Orthorhombic BaFeRhSbAs from first principles

BaFeRhSbAs was derived from BaFeRhAs2 (I-4m2; itself a constructed crystal) by replacing 50% of the As by Sb in an ordered pattern.

Structure relaxed by r2SCAN in our DFT code. Relaxed separately: the hybrid HSE06 (our DFT code), PBEsol (our DFT code) and the machine-learned potential PET-OMat-S.

Computing times, on virtual CPUs of a shared AMD EPYC server
Method | k-points | One run
r2SCAN (our DFT code) | 5×6×6 | 2.8 min on 1 CPU
PBEsol (our DFT code) | 5×6×6 | 1.9 min on 1 CPU
MS1 (VASP) | 5×6×6 | not given
r2SCAN+rVV10 (our DFT code) | 5×6×6 | 1.7 min on 1 CPU
HSE06 (our DFT code) | 5×6×6 | 1.9 min on 8 CPUs
PET-OMat-S | n/a | under 1 s on 1 CPU
PBEsol+DMFT (w2dynamics) | 6×6×6 | not given
One run is the wall time to compute the 10-atom cell from scratch, at fixed geometry with those k-points, plus any analysis of its bands, orbitals and charges, which differs between methods. DMFT's k-points and times are for primitive cells, which can have fewer atoms, and one run covers its bands and all the iterations of its loop.

The properties listed below are for a state with no moment on Fe. HSE06 tends to make a metal's bands too wide and its moments too large, so a GGA is often nearer to measurement. The density of states is a broadened average over interpolated bands, and can be 20% or more from the value at the Fermi level itself.

Formation energy (eV/atom): r2SCAN gives −0.535, HSE06 gives −0.393, PBEsol gives −0.567, PET-OMat-S gives −0.555
Volume per atom (Å³): r2SCAN gives 22.55, HSE06 gives 22.15, PBEsol gives 21.69, PET-OMat-S gives 23.03
Bulk modulus (GPa): PBEsol gives 74, PET-OMat-S gives 61
Density of states within 0.4 eV of E_F (states/eV per atom): r2SCAN gives 0.58, HSE06 gives 0.35, PBEsol gives 0.68
Shear modulus (GPa): PBEsol gives 35, PET-OMat-S gives 29
Debye temperature from elasticity (K): PBEsol gives 255, PET-OMat-S gives 235

It has no band gap in r2SCAN. It has none in HSE06 either. Dynamical mean-field theory (PBEsol+DMFT in w2dynamics; U = 6.6 eV and J = 0.82 eV on Fe d; U = 4.5 eV and J = 0.67 eV on Rh d; a static U of 2 eV on As p and 2 eV on Sb p) describes the paramagnet at 600 K. Such results depend on U and J, and some true Mott insulators stay metals. The paramagnet is a Fermi liquid. It has a mass enhancement of 1.5 and unscreened d moments of up to 0.8 μB.

At 0 K, r2SCAN finds no imaginary vibration at the zone centre.

{"space_group": "C2221 (No. 20)", "abc_angstrom": [5.888, 13.102, 5.846], "angles": [90, 90, 90], "sites": [["Fe", "4a", 0.7662, 0, 0], ["Sb", "4b", 0, 0.3945, 0.25], ["As", "4b", 0, 0.096, 0.25], ["Rh", "4a", 0.2378, 0, 0], ["Ba", "4b", 0, 0.7496, 0.25]]}